Mo5Al2C2N (R-3m)

Mo5Al2C2N was derived from Ti5Al2C2N (R-3m; itself a constructed crystal) by replacing Ti by Mo.

Method
Structure relaxed by r2SCAN in the program VASP. Relaxed separately: PBEsol (VASP) and the machine-learned potential PET-OMat-S.

Computing times, on virtual CPUs of a shared Intel Xeon server
Method | k-points | One run
r2SCAN (VASP) | 12×12×12 | 4.6 min on 16 CPUs
PBEsol (VASP) | 12×12×12 | 2.9 min on 8 CPUs
OFR2 (VASP) | 12×12×12 | 3.6 min on 8 CPUs
r2SCAN+rVV10 (VASP) | 12×12×12 | 7.6 min on 8 CPUs
PET-OMat-S | n/a | under 1 s on 1 CPU
One run is the wall time to compute the 10-atom cell from scratch, at fixed geometry with those k-points, plus any analysis of its bands, orbitals and charges, which differs between methods.

The formation energy's elemental references include diamond-cubic C. The density of states is a broadened average over interpolated bands, and can be 20% or more from the value at the Fermi level itself.

Properties
Property | r2SCAN | PBEsol | PET-OMat-S
Formation energy (eV/atom) | −0.129 | −0.173 | −0.156
Volume per atom (Å³) | 12.67 | 12.50 | 12.61
Bulk modulus (GPa) | n/a | n/a | 214
Density of states at E_F (states/eV per atom) | 0.80 | 0.74 | n/a

It has no band gap in r2SCAN, and the states at the Fermi level are mainly Mo d.

Stability
At 0 K, PET-OMat-S finds it unstable, with imaginary vibration in a supercell of 40 atoms (down to 39i cm⁻¹).

Structure
Trigonal, R-3m (No. 166, hexagonal axes), with a = 2.995 Å, c = 48.931 Å
C 6c (0, 0, 0.3604)
N 3b (0, 0, 1/2)
Al 6c (0, 0, 0.0965)
Mo 3a (0, 0, 0), 6c (0, 0, 0.1925), 6c (0, 0, 0.2825)